Relaxed point defects in ZrNiSn (F-43m)

Each is one defect in a periodic cell, named by the atoms that it adds and removes. Nearby atoms may have rearranged, and its site needn't be the most stable one. Unless it was free, the lattice is the bulk crystal's, which may come from another functional.

One Zr vacancy (Ni16Sn16Zr15, charge -2, atomic moments summing to 1.5 μB), relaxed in r2SCAN:
47
Lattice="-6.114 6.114 -6.114 6.114 6.114 -6.114 -6.114 -6.114 -6.114" pbc="T T T"
Zr -6.109 3.072 -15.292
Ni -7.64 1.53 -13.756
Ni -4.579 4.583 -13.76
Ni -1.524 7.635 -13.75
Sn -9.266 0.001 -12.226
Zr -6.126 0.002 -12.226
Sn -3.003 0.003 -12.225
Zr -3.043 3.046 -12.227
Sn -6.11 3.057 -12.228
Zr -6.11 6.115 -12.247
Sn -3.054 6.11 -12.225
Zr -3.047 9.179 -12.241
Ni -7.639 -1.528 -10.698
Ni -4.592 1.528 -10.7
Ni -1.529 4.582 -10.695
Ni -4.581 7.644 -10.704
Ni -10.637 1.582 -10.647
Sn 0.003 0.003 -9.271
Zr -6.109 -3.064 -9.156
Zr -9.179 0.011 -9.18
Sn -6.109 0 -9.171
Zr -3.043 0.001 -9.182
Zr 0.016 3.048 -9.18
Sn -9.156 3.065 -9.163
Zr -6.125 3.066 -9.162
Sn -3.055 3.057 -9.171
Zr -3.061 6.122 -9.156
Sn 0 6.116 -9.169
Sn -6.108 6.116 -9.135
Ni -4.578 4.576 -7.652
Ni 4.565 7.644 -7.659
Ni -4.579 -1.532 -7.645
Ni -1.528 1.533 -7.646
Ni 1.523 4.591 -7.637
Sn -6.112 -3.154 -6.112
Zr -3.065 -3.066 -6.103
Zr -6.11 -0.018 -6.113
Sn -3.054 0.003 -6.118
Sn -6.107 3.095 -6.112
Zr -3.061 3.072 -6.106
Sn 0 3.059 -6.112
Ni -1.524 -1.522 -4.593
Ni -4.581 1.525 -4.584
Ni 4.563 4.567 -4.583
Sn -3.057 3.055 -3.058
Sn 3.057 3.056 -3.059
Zr -3.047 -0.013 -3.049

One Zr vacancy (Ni16Sn16Zr15, charge +1, atomic moments summing to 0.9 μB), relaxed in r2SCAN:
47
Lattice="-6.114 6.114 -6.114 6.114 6.114 -6.114 -6.114 -6.114 -6.114" pbc="T T T"
Zr -6.079 3.064 -15.285
Sn -6.117 6.11 -15.307
Ni -7.631 1.55 -13.773
Ni -4.56 4.567 -13.756
Ni -1.542 7.636 -13.768
Zr -3.049 9.176 -12.275
Zr -6.117 0.001 -12.226
Sn -3.047 0.003 -12.225
Sn -6.109 3.059 -12.228
Zr -3.049 3.052 -12.189
Zr -6.11 6.115 -12.238
Sn -3.055 6.112 -12.225
Ni -7.633 -1.545 -10.677
Ni -10.734 1.488 -10.74
Ni -4.597 1.547 -10.681
Ni -1.547 4.586 -10.675
Zr -6.08 -3.057 -9.164
Zr -9.174 -0.027 -9.173
Sn -6.109 0 -9.169
Zr -3.049 0.039 -9.176
Sn -9.192 3.025 -9.203
Zr -6.157 3.061 -9.167
Zr -0.018 3.057 -9.172
Sn -6.106 6.112 -9.183
Sn 0.001 6.115 -9.169
Zr -3.057 6.165 -9.163
Sn -3.077 3.082 -9.145
Sn 3.08 9.139 -9.143
Ni -4.561 -1.528 -7.662
Ni 1.521 4.571 -7.657
Ni -1.546 1.552 -7.642
Ni -4.632 4.634 -7.595
Sn -6.117 -3.078 -6.118
Zr -3.06 -3.06 -6.142
Zr -6.11 -0.01 -6.112
Sn -3.055 0.003 -6.116
Sn -6.105 3.046 -6.116
Zr -3.057 3.065 -6.065
Sn 0.001 3.06 -6.112
Sn -3.079 6.107 -6.121
Ni -1.543 -1.541 -4.593
Ni -4.565 1.524 -4.566
Ni 1.548 1.548 -4.59
Ni 4.63 4.63 -4.641
Zr -3.049 -0.047 -3.052
Sn 3.081 3.085 -3.089
Ni -1.484 1.473 -1.484

One Zr vacancy (Ni16Sn16Zr15, charge -1, atomic moments summing to 2.4 μB), relaxed in r2SCAN:
47
Lattice="-6.114 6.114 -6.114 6.114 6.114 -6.114 -6.114 -6.114 -6.114" pbc="T T T"
Sn -6.112 6.114 -15.32
Ni -4.573 4.577 -13.754
Zr -9.177 3.047 -12.246
Zr -3.047 3.048 -12.212
Sn -6.112 3.055 -12.228
Zr -6.112 6.113 -12.229
Sn -3.055 6.115 -12.228
Ni -10.706 1.517 -10.711
Ni -4.591 1.534 -10.694
Ni -1.536 4.588 -10.692
Ni -4.574 7.65 -10.702
Zr -9.177 -0.018 -9.181
Sn -6.112 0.001 -9.173
Zr -3.047 0.016 -9.18
Sn -9.18 3.044 -9.184
Zr -6.126 3.065 -9.163
Sn -3.065 3.067 -9.161
Zr -0.012 3.051 -9.177
Zr -3.063 6.13 -9.161
Sn 0.002 6.114 -9.17
Sn -3.044 9.182 -9.183
Zr 0.016 9.178 -9.177
Sn -6.112 6.113 -9.137
Ni -4.573 -1.526 -7.651
Ni -7.65 1.526 -7.651
Ni -1.536 1.536 -7.64
Ni -4.589 4.593 -7.635
Ni 1.523 4.579 -7.649
Ni -1.519 7.648 -7.649
Sn -6.113 -3.091 -6.114
Zr -6.112 -0.001 -6.115
Sn -3.055 0 -6.113
Sn -6.111 3.091 -6.115
Zr -3.063 3.067 -6.098
Sn 0.002 3.058 -6.114
Zr 3.067 3.067 -6.131
Sn -3.106 6.113 -6.115
Zr 0.002 6.113 -6.115
Sn 3.11 6.114 -6.114
Ni -1.537 -1.537 -4.588
Ni -4.574 1.526 -4.578
Ni -1.519 4.579 -4.58
Ni 4.595 4.595 -4.595
Zr -3.047 -0.017 -3.047
Sn -3.045 3.045 -3.046
Zr 0.016 3.051 -3.05
Ni -1.519 1.519 -1.52

One Zr vacancy (Ni16Sn16Zr15, charge -3, atomic moments summing to 0.7 μB), relaxed in r2SCAN:
47
Lattice="-6.114 6.114 -6.114 6.114 6.114 -6.114 -6.114 -6.114 -6.114" pbc="T T T"
Zr -6.122 3.07 -15.292
Zr -3.069 6.127 -15.295
Ni -4.59 4.593 -13.76
Ni -7.633 1.519 -13.745
Ni -1.523 7.639 -13.747
Zr -3.044 3.04 -12.251
Zr -6.095 0.001 -12.227
Sn -2.92 0.002 -12.226
Sn -0.001 2.937 -12.227
Sn -6.11 3.056 -12.225
Sn -3.057 6.109 -12.225
Zr -0.001 6.099 -12.227
Ni -7.633 -1.517 -10.709
Ni -4.582 1.524 -10.704
Ni -1.526 4.579 -10.7
Ni -4.59 7.634 -10.704
Ni -10.63 1.584 -10.644
Ni -1.587 10.632 -10.641
Sn -0.001 0.001 -9.292
Zr -6.122 -3.064 -9.157
Sn -6.11 0.003 -9.172
Zr -3.044 -0.023 -9.188
Sn -3.049 3.05 -9.179
Zr 0.019 3.045 -9.184
Sn -9.152 3.071 -9.156
Zr -6.118 3.069 -9.158
Zr -3.064 6.118 -9.156
Sn 0 6.113 -9.169
Zr 3.068 6.126 -9.156
Sn -3.072 9.152 -9.155
Ni -4.562 4.571 -7.658
Ni -4.59 -1.531 -7.635
Ni -1.526 1.528 -7.649
Ni 1.533 4.593 -7.635
Zr -3.068 -3.067 -6.101
Sn -3.057 0.003 -6.118
Zr -0.001 0.001 -6.129
Sn -6.111 3.124 -6.112
Zr -3.065 3.072 -6.111
Sn 0 3.059 -6.115
Zr 3.068 3.072 -6.102
Sn -3.135 6.115 -6.113
Ni -1.523 -1.519 -4.589
Ni -4.591 1.524 -4.594
Sn -3.072 3.073 -3.076
Sn 0.002 0.003 -2.992
Ni -1.586 1.586 -1.596

One Sn vacancy (Ni16Sn15Zr16, charge -4), relaxed in r2SCAN:
47
Lattice="-6.114 6.114 -6.114 6.114 6.114 -6.114 -6.114 -6.114 -6.114" pbc="T T T"
Ni -4.574 4.601 -13.771
Ni -7.653 1.539 -13.746
Ni -1.484 7.582 -13.701
Zr -6.151 0.036 -12.196
Sn -3.083 0.013 -12.22
Sn -6.106 3.079 -12.236
Zr -3.057 3.056 -12.233
Sn -3.033 6.102 -12.218
Ni -10.743 1.468 -10.762
Ni -7.653 -1.514 -10.693
Ni -4.613 1.543 -10.688
Ni -1.502 4.57 -10.688
Sn -6.106 -0.005 -9.152
Zr -3.057 0 -9.174
Sn -0.008 -0.006 -9.195
Zr -9.17 0.166 -9.175
Zr -6.307 3.056 -9.176
Sn -3.058 3.057 -9.174
Zr 0.191 3.058 -9.174
Sn -6.107 6.117 -9.196
Zr -3.058 6.112 -9.174
Sn -0.009 6.118 -9.152
Zr -0.001 9.171 -9.176
Ni -1.501 1.544 -7.661
Ni -4.614 4.569 -7.662
Ni -4.575 -1.539 -7.631
Ni 1.48 4.644 -7.587
Zr 3.055 3.056 -6.287
Zr 0.035 0.034 -6.153
Sn -6.122 -3.079 -6.122
Zr -6.079 -0.034 -6.082
Sn -3.032 0.013 -6.13
Sn -6.107 3.035 -6.112
Zr -3.058 3.057 -6.12
Sn -0.008 3.08 -6.113
Sn -3.083 6.101 -6.131
Zr -3.057 -3.058 -5.952
Ni -1.485 -1.47 -4.649
Ni -4.577 1.512 -4.579
Ni 1.536 1.538 -4.606
Ni 4.574 4.576 -4.606
Zr -3.059 -0.17 -3.06
Sn -3.057 3.056 -3.06
Zr -0.001 3.057 -3.061
Sn 3.056 3.058 -3.062
Ni -1.539 1.512 -1.543
Zr -0.036 -0.034 -0.038

One Sn vacancy (Ni16Sn15Zr16, charge -1, atomic moments summing to 1.8 μB), relaxed in r2SCAN:
47
Lattice="-6.114 6.114 -6.114 6.114 6.114 -6.114 -6.114 -6.114 -6.114" pbc="T T T"
Ni -7.65 1.536 -13.753
Ni -4.579 4.592 -13.768
Ni -1.49 7.597 -13.715
Zr -6.118 0.004 -12.228
Sn -3.054 0.008 -12.224
Sn -6.109 3.053 -12.235
Zr -3.058 3.057 -12.23
Sn -3.061 6.106 -12.224
Ni -7.649 -1.522 -10.696
Ni -10.739 1.482 -10.749
Ni -4.596 1.537 -10.694
Ni -1.519 4.575 -10.693
Sn -6.108 -0.003 -9.178
Zr -3.057 0.002 -9.175
Sn -0.006 -0.003 -9.171
Zr -9.171 0.081 -9.175
Zr -6.211 3.057 -9.175
Sn -3.058 3.057 -9.175
Zr 0.095 3.057 -9.174
Sn -6.109 6.118 -9.171
Zr -3.058 6.11 -9.175
Sn -0.007 6.118 -9.178
Zr -0.001 9.171 -9.175
Ni -1.519 1.538 -7.657
Ni -4.597 4.575 -7.657
Ni -4.579 -1.537 -7.639
Ni 1.489 4.63 -7.601
Zr 3.056 3.057 -6.197
Sn -6.12 -3.053 -6.12
Zr -6.111 -0.006 -6.113
Sn -3.061 0.008 -6.125
Zr 0.002 0.005 -6.124
Sn -6.109 3.06 -6.114
Zr -3.058 3.057 -6.122
Sn -0.007 3.053 -6.114
Zr -6.119 6.108 -6.124
Sn -3.054 6.106 -6.125
Zr -3.057 -3.057 -6.036
Ni -1.49 -1.484 -4.635
Ni -4.58 1.52 -4.582
Ni 1.533 1.535 -4.597
Ni 4.579 4.578 -4.597
Zr -3.058 -0.08 -3.061
Sn -3.058 3.057 -3.061
Zr -0.001 3.057 -3.061
Sn 3.056 3.057 -3.061
Ni -1.535 1.521 -1.54

One interstitial Ni atom (Ni17Sn16Zr16, charge +3, atomic moments summing to 1.3 μB), relaxed in r2SCAN:
49
Lattice="-6.114 6.114 -6.114 6.114 6.114 -6.114 -6.114 -6.114 -6.114" pbc="T T T"
Sn -6.089 6.085 -15.266
Ni -4.591 4.591 -13.767
Ni -1.527 1.525 -13.717
Zr -3.112 3.103 -12.276
Zr -6.125 0.008 -12.221
Zr -9.166 3.054 -12.225
Sn -6.118 3.059 -12.233
Sn -3.053 6.117 -12.233
Zr -0.004 6.124 -12.227
Zr -3.055 9.156 -12.227
Ni -1.528 -1.488 -10.704
Ni -4.544 1.527 -10.702
Ni -1.53 1.526 -10.702
Ni 1.487 1.528 -10.701
Ni -1.527 4.543 -10.702
Ni -7.642 4.584 -10.703
Zr -9.166 0.004 -9.175
Sn -6.118 -0.004 -9.17
Sn -9.158 3.056 -9.173
Zr -6.126 3.05 -9.179
Sn -3.069 3.078 -9.151
Sn -6.113 6.112 -9.183
Zr -3.055 6.132 -9.175
Sn 0.002 6.116 -9.172
Sn -3.052 9.164 -9.172
Zr -0.004 9.159 -9.173
Zr -3.112 -0.047 -9.126
Zr 0.051 3.104 -9.125
Ni -1.527 1.527 -7.686
Ni -4.576 4.574 -7.655
Ni -4.59 -1.538 -7.637
Ni -7.642 1.526 -7.645
Ni 1.536 4.592 -7.637
Ni -1.527 7.642 -7.643
Zr -6.064 6.062 -6.167
Sn -6.089 -3.037 -6.144
Sn -3.053 -0.004 -6.113
Zr -0.004 0.002 -6.104
Sn -6.113 3.046 -6.117
Zr -3.056 3.054 -6.097
Sn 0.002 3.057 -6.112
Sn -3.044 6.11 -6.119
Sn 3.041 6.087 -6.142
Ni -4.585 1.526 -4.587
Ni 1.529 1.528 -4.589
Ni -1.527 4.586 -4.587
Zr -3.056 0.002 -3.073
Sn -3.053 3.056 -3.065
Zr -0.004 3.056 -3.07

Zr in place of one Ni atom (Ni15Sn16Zr17, charge +4), loosely relaxed in r2SCAN:
48
Lattice="-6.114 6.114 -6.114 6.114 6.114 -6.114 -6.114 -6.114 -6.114" pbc="T T T"
Ni -7.597 4.585 -16.805
Sn -6.252 5.844 -15.017
Ni -1.546 7.642 -13.769
Ni -7.66 1.529 -13.743
Ni -4.546 4.541 -13.712
Sn -9.265 0.005 -12.224
Zr -6.15 0.013 -12.214
Sn -3.071 0.029 -12.198
Zr -3.098 3.043 -12.215
Zr -9.138 3.067 -12.238
Sn -6.133 3.05 -12.221
Sn -3.036 6.118 -12.229
Zr -3.013 9.196 -12.227
Zr -6.084 6.106 -12.148
Ni -7.66 -1.515 -10.699
Ni -4.612 1.527 -10.699
Zr 0.687 1.545 -10.693
Ni -1.482 4.58 -10.709
Ni -4.534 7.639 -10.699
Zr -9.144 -0.009 -9.163
Sn -6.134 0.007 -9.177
Zr -3.096 0.012 -9.184
Zr -6.152 3.044 -9.183
Sn -3.079 3.027 -9.2
Sn 2.96 3.055 -9.174
Sn -6.07 6.113 -9.248
Zr -3.013 6.088 -9.173
Sn 0.045 6.198 -9.172
Zr 0.03 9.09 -9.165
Sn -3.036 9.164 -9.171
Zr -0.14 3.382 -8.845
Ni -4.545 -1.485 -7.686
Ni -4.566 4.511 -7.717
Ni -7.596 -4.577 -7.642
Ni -1.483 1.519 -7.647
Ni 1.551 4.662 -7.566
Sn -6.26 -2.782 -6.391
Zr -6.234 5.805 -6.422
Sn -3.036 -0.001 -6.109
Zr -6.084 0.082 -6.12
Sn -6.071 2.981 -6.115
Zr -3.013 3.056 -6.14
Sn 0.045 3.056 -6.032
Ni -1.545 -1.541 -4.586
Ni -4.534 1.53 -4.588
Sn -3.036 3.058 -3.063
Zr 0.031 3.061 -3.14
Zr -3.013 0.002 -3.032

Zr in place of one Ni atom (Ni15Sn16Zr17, charge -1, atomic moments summing to 0.7 μB), loosely relaxed in r2SCAN:
48
Lattice="-6.114 6.114 -6.114 6.114 6.114 -6.114 -6.114 -6.114 -6.114" pbc="T T T"
Zr -3.073 6.098 -15.268
Sn -2.994 9.23 -15.192
Ni -4.609 4.57 -13.741
Ni -1.521 7.638 -13.724
Sn -0.218 3.219 -12.396
Zr -9.047 3.074 -12.262
Zr -0.062 12.101 -12.256
Sn -3.077 0.009 -12.216
Sn -6.098 3.052 -12.22
Zr -3.121 3.06 -12.232
Sn -3.076 6.12 -12.217
Zr -0.014 6.144 -12.221
Sn -0.01 9.137 -12.221
Ni -4.604 1.519 -10.691
Ni -7.614 4.61 -10.699
Ni -1.587 4.624 -10.679
Ni 1.516 7.639 -10.692
Ni -1.564 10.662 -10.69
Sn -6.136 -0.001 -9.169
Zr -3.079 -0.009 -9.16
Sn -3.077 3.048 -9.179
Zr -6.117 3.052 -9.164
Zr -3.074 6.112 -9.169
Sn -0.009 6.113 -9.173
Zr 3.038 6.113 -9.169
Zr -0.009 9.165 -9.173
Sn 3.035 9.162 -9.177
Sn -0.049 -0.034 -9.138
Zr -0.063 3.079 -9.032
Ni -4.598 -1.492 -7.681
Ni -4.602 4.535 -7.668
Ni -1.5 7.641 -7.67
Ni 4.523 7.622 -7.686
Ni -1.565 1.519 -7.603
Ni 1.513 4.613 -7.588
Sn -3.004 6.032 -6.165
Sn -3.081 -0.004 -6.106
Zr -0.009 0.003 -6.11
Zr -3.074 3.033 -6.111
Sn -0.01 3.053 -6.075
Zr 3.041 3.055 -6.087
Zr -0.007 6.109 -6.108
Zr -4.658 -4.411 -4.736
Ni 1.517 1.519 -4.581
Ni -1.524 4.556 -4.582
Sn -0.011 0.002 -3.058
Zr -0.017 3.05 -3.09
Sn 3.032 3.05 -3.056

Zr in place of one Sn atom (Ni16Sn15Zr17, charge +4, atomic moments summing to 1.2 μB), loosely relaxed in r2SCAN:
48
Lattice="-6.114 6.114 -6.114 6.114 6.114 -6.114 -6.114 -6.114 -6.114" pbc="T T T"
Ni -7.631 4.595 -16.806
Zr -3.063 6 -15.288
Ni -4.61 4.57 -13.742
Zr -0.033 6.13 -12.253
Sn -9.136 0.007 -12.223
Sn -6.126 3.01 -12.225
Zr -3.056 3.055 -12.222
Sn -0.004 3.085 -12.228
Sn -3.092 6.118 -12.236
Sn -0.011 9.212 -12.235
Ni -4.566 1.513 -10.717
Ni -1.538 4.593 -10.713
Ni 1.505 7.654 -10.721
Ni -10.619 1.596 -10.635
Ni -7.708 4.518 -10.637
Sn -6.125 0.005 -9.22
Zr -3.056 0.009 -9.176
Zr -9.128 3.056 -9.179
Zr -5.966 3.057 -9.172
Sn -3.039 3.056 -9.175
Zr -0.078 3.057 -9.173
Zr -3.055 6.103 -9.172
Sn -0.005 6.111 -9.207
Zr 3.051 6.228 -9.174
Zr -0.001 9.17 -9.173
Sn -0.004 0.002 -9.146
Ni -4.609 -1.512 -7.66
Ni -7.708 1.595 -7.714
Ni 1.61 4.514 -7.717
Ni -1.517 7.629 -7.658
Ni -7.631 -4.575 -7.635
Ni -1.538 1.517 -7.637
Ni -4.566 4.598 -7.632
Zr -3.063 -3.058 -6.233
Zr -6.097 -6.095 -6.098
Sn -3.093 -0.006 -6.112
Zr -0.033 -0.022 -6.1
Sn -0.005 3.025 -6.118
Zr -3.055 3.058 -6.127
Zr 0.019 6.087 -6.143
Sn 3.091 6.105 -6.125
Zr 3.051 3.056 -6.005
Ni 1.505 1.509 -4.577
Ni -1.517 4.573 -4.601
Sn -3.06 3.056 -3.061
Zr 0 3.057 -3.06
Sn 3.055 3.055 -3.062
Sn -0.011 -0.005 -3.018

Ni in place of one Zr atom (Ni17Sn16Zr15, charge -3, atomic moments summing to 0.9 μB), loosely relaxed in r2SCAN:
48
Lattice="-6.114 6.114 -6.114 6.114 6.114 -6.114 -6.114 -6.114 -6.114" pbc="T T T"
Zr -6.121 3.09 -15.27
Ni -4.58 4.601 -13.752
Ni -7.638 1.529 -13.744
Ni -1.514 7.632 -13.739
Sn -9.306 0.011 -12.217
Zr -6.146 0.003 -12.225
Sn -3.077 0.048 -12.184
Zr -9.165 3.055 -12.21
Sn -6.099 3.063 -12.214
Zr -3.024 3.084 -12.238
Sn -3.053 6.136 -12.214
Zr 0.005 6.093 -12.22
Ni -1.559 -1.56 -10.665
Ni -7.637 -1.516 -10.699
Ni -4.59 1.548 -10.68
Ni -1.514 4.591 -10.699
Ni 1.545 7.645 -10.679
Ni -10.617 1.604 -10.625
Sn 0.018 0.017 -9.29
Sn -9.176 -3.051 -9.175
Sn -3.062 -3.06 -9.166
Zr -9.165 0.018 -9.174
Sn -6.099 0.014 -9.165
Sn -3.049 3.05 -9.178
Zr 0.01 3.06 -9.168
Sn 3.07 3.075 -9.153
Sn -6.063 6.135 -9.165
Sn 0.018 6.128 -9.162
Zr -6.121 -3.042 -9.139
Zr -3.024 -0.01 -9.146
Zr -6.129 3.095 -9.133
Zr -3.03 6.109 -9.143
Zr 3.104 6.103 -9.122
Ni -7.674 -4.551 -7.675
Ni -4.548 4.544 -7.684
Ni -4.58 -1.524 -7.627
Ni -1.513 1.53 -7.638
Ni 1.508 4.6 -7.629
Ni 5.315 5.349 -6.875
Sn -6.097 -3.176 -6.098
Sn -3.053 0.014 -6.093
Zr 0.006 0.009 -6.135
Sn -6.059 3.06 -6.094
Zr -3.029 3.085 -6.119
Sn 0.019 3.067 -6.1
Zr 3.106 3.108 -6.126
Ni -1.513 -1.51 -4.596
Ni 1.545 1.549 -4.582

Ni in place of one Sn atom (Ni17Sn15Zr16, charge -2, atomic moments summing to 1.7 μB), loosely relaxed in r2SCAN:
48
Lattice="-6.114 6.114 -6.114 6.114 6.114 -6.114 -6.114 -6.114 -6.114" pbc="T T T"
Zr -3.072 6.231 -15.268
Ni -7.652 1.521 -13.741
Ni -4.595 4.584 -13.747
Zr -6.135 0.004 -12.209
Sn -3.078 0.004 -12.208
Zr -3.065 3.047 -12.22
Sn -0.011 3.044 -12.221
Sn -6.121 3.054 -12.218
Zr -6.109 6.117 -12.23
Sn -3.057 6.1 -12.213
Zr 0.004 6.095 -12.21
Sn -0.003 9.153 -12.214
Ni -7.653 -1.529 -10.692
Ni -4.608 1.53 -10.682
Ni 1.507 1.519 -10.693
Ni -7.635 4.581 -10.7
Ni -1.528 4.575 -10.688
Ni 1.524 7.618 -10.688
Sn -6.121 -0.009 -9.159
Zr -3.065 -0.009 -9.164
Sn -0.013 -0.014 -9.171
Ni -9.194 3.028 -9.198
Zr 0.094 3.046 -9.16
Sn -3.066 3.051 -9.16
Zr -3.067 6.111 -9.164
Sn -0.009 6.109 -9.158
Zr -0.008 9.163 -9.164
Sn 3.05 9.156 -9.159
Zr -6.239 3.065 -9.148
Zr 3.064 5.958 -9.145
Ni -4.593 -1.536 -7.628
Ni -7.631 1.506 -7.63
Ni -1.527 1.523 -7.636
Ni -4.602 4.575 -7.637
Ni 1.496 4.59 -7.626
Ni 4.58 7.623 -7.632
Zr 3.06 3.061 -6.268
Sn -3.058 -0.001 -6.11
Zr -3.066 3.047 -6.102
Sn -0.008 3.057 -6.103
Sn -3.072 6.1 -6.111
Zr 6.093 6.093 -6.117
Zr -3.068 -3.062 -5.984
Ni 1.525 1.526 -4.597
Ni 4.576 4.577 -4.593
Sn 0 -0.001 -3.06
Sn 3.05 3.051 -3.06
Zr -0.006 3.048 -3.049

Ni in place of one Sn atom (Ni17Sn15Zr16, charge -1, atomic moments summing to 1 μB), loosely relaxed in r2SCAN:
48
Lattice="-6.114 6.114 -6.114 6.114 6.114 -6.114 -6.114 -6.114 -6.114" pbc="T T T"
Ni -4.575 7.648 -16.782
Zr -6.128 3.051 -15.274
Sn -3.068 3.055 -15.274
Sn -6.125 6.101 -15.283
Zr -3.074 6.188 -15.273
Ni -7.655 1.521 -13.744
Ni -1.534 1.52 -13.742
Ni -4.603 4.582 -13.74
Zr -6.13 -0.002 -12.221
Sn -3.067 0.002 -12.206
Sn -6.122 3.038 -12.213
Sn -0.007 3.048 -12.217
Zr -3.064 3.052 -12.219
Sn -3.068 6.108 -12.213
Zr -0.01 6.101 -12.224
Sn -0.004 9.165 -12.215
Zr -0.012 12.215 -12.22
Zr -9.184 3.035 -12.143
Ni -4.597 1.523 -10.686
Ni -1.526 4.575 -10.69
Ni 1.515 7.635 -10.695
Ni -1.54 10.686 -10.712
Sn -6.12 -0.009 -9.173
Zr -3.063 -0.013 -9.161
Sn -3.053 3.047 -9.161
Zr 0.095 3.041 -9.151
Ni 3.026 3.036 -9.198
Sn -6.119 6.107 -9.153
Zr -3.064 6.103 -9.164
Sn -0.009 6.109 -9.17
Zr -6.177 3.046 -9.144
Zr 3.049 6.055 -9.136
Ni -4.596 -1.54 -7.63
Ni -7.638 1.512 -7.649
Ni -1.526 1.514 -7.63
Ni -4.597 4.574 -7.637
Ni 1.518 4.602 -7.646
Zr 3.051 3.062 -6.265
Sn -3.078 -0.007 -6.102
Zr -0.021 -0.014 -6.103
Zr -3.061 3.049 -6.103
Sn -0.004 3.053 -6.103
Sn -3.067 6.099 -6.109
Ni 1.512 1.515 -4.598
Ni -1.538 4.58 -4.58
Ni -1.554 -1.554 -4.544
Sn 3.045 3.046 -3.075
Zr -0.004 3.048 -3.048

One interstitial Zr atom (Ni36Sn36Zr37, charge +4), relaxed in r2SCAN:
109
Lattice="0 -6.114 12.2279 12.2279 0 6.114 -6.114 12.2279 0" pbc="T T T"
Sn -3.059 6.115 0.04
Ni 1.527 1.533 1.52
Ni -1.523 4.586 1.529
Sn 0.002 0.002 3.014
Zr 3.071 0.002 3.046
Zr 0.004 3.054 3.012
Sn 3.057 3.057 3.055
Zr -3.056 6.123 3.067
Sn -0.012 6.117 3.079
Zr 3.041 6.114 3.057
Sn -3.051 9.167 3.073
Zr -0.003 9.173 3.078
Sn 0.001 12.225 3.059
Ni 1.548 -1.539 4.571
Ni -1.524 1.531 4.634
Ni 4.592 1.534 4.585
Ni 1.545 4.605 4.57
Ni 4.577 7.641 4.584
Ni -1.526 7.651 4.603
Ni 1.53 10.7 4.586
Zr 0.122 -0.113 5.999
Sn 0.082 3.152 6.028
Sn 3.103 0.013 6.115
Zr 6.137 0.004 6.113
Sn 9.18 -0.005 6.089
Zr 9.18 3.045 6.103
Zr 3.102 3.055 6.116
Sn 6.13 3.05 6.117
Sn 3.057 6.117 6.118
Zr 6.103 6.114 6.122
Sn -3.055 6.155 6.125
Zr 0.004 6.163 6.125
Zr -3.043 9.183 6.122
Sn 0.005 9.196 6.124
Zr 3.059 9.17 6.114
Sn 6.11 9.167 6.113
Ni 4.594 -1.511 7.65
Zr -1.527 1.524 7.64
Ni 1.48 1.531 7.642
Ni 7.661 1.528 7.636
Ni -1.53 4.544 7.647
Ni 4.589 4.583 7.64
Ni -4.585 7.645 7.648
Ni 7.645 7.646 7.646
Ni 1.529 7.654 7.644
Ni 4.588 10.701 7.634
Zr 9.186 -0.001 9.123
Sn 9.182 3.054 9.133
Zr 0.002 -3.103 9.164
Sn 3.061 -3.037 9.169
Zr 6.117 -3.042 9.172
Zr 3.103 0.009 9.17
Sn 6.138 0.011 9.169
Sn 3.094 3.058 9.169
Zr 6.124 3.058 9.161
Zr 3.065 6.126 9.17
Sn 6.109 6.119 9.165
Zr -3.055 6.16 9.175
Sn -0.005 6.161 9.17
Sn 3.062 9.17 9.167
Zr 6.116 9.162 9.16
Sn 0.085 -0.087 9.258
Sn -3.149 3.145 9.254
Zr 0.107 3.173 9.284
Ni 1.545 -1.543 10.717
Ni 7.627 -1.545 10.68
Ni -1.534 1.527 10.651
Ni 4.585 1.524 10.7
Ni -4.605 4.602 10.716
Ni 1.537 4.603 10.715
Ni 7.629 4.6 10.685
Ni 4.586 7.639 10.701
Ni -1.533 7.654 10.699
Sn 9.086 -0.09 12.139
Zr 9.061 3.173 12.119
Sn -0.002 -3.061 12.209
Zr 3.06 -3.06 12.231
Sn 6.11 -3.058 12.229
Zr 9.171 -3.105 12.226
Sn 3.036 0.002 12.231
Zr 6.069 -0.003 12.231
Sn 6.074 3.045 12.229
Zr 3.045 3.052 12.239
Sn -3.058 6.117 12.228
Zr -0.003 6.125 12.239
Sn 3.059 6.1 12.234
Zr 6.105 6.105 12.227
Sn 6.112 9.133 12.228
Zr -0.007 0.001 12.273
Zr -3.056 3.054 12.271
Sn -0.016 3.056 12.271
Ni 7.641 -4.591 13.754
Ni 4.576 -1.526 13.752
Ni 10.702 -1.481 13.754
Ni 1.511 1.524 13.764
Ni 7.69 1.525 13.755
Ni -1.534 4.587 13.762
Ni 4.578 4.568 13.757
Zr 6.105 -3.07 15.283
Sn 9.172 -3.1 15.271
Sn 6.07 -0.002 15.283
Sn 3.032 3.047 15.289
Zr 6.067 3.044 15.285
Zr 3.056 6.093 15.28
Sn 6.109 6.091 15.273
Zr 9.057 -0.117 15.4
Ni 10.705 -4.592 16.797
Ni 7.628 -1.546 16.827
Zr 6.114 6.113 18.326
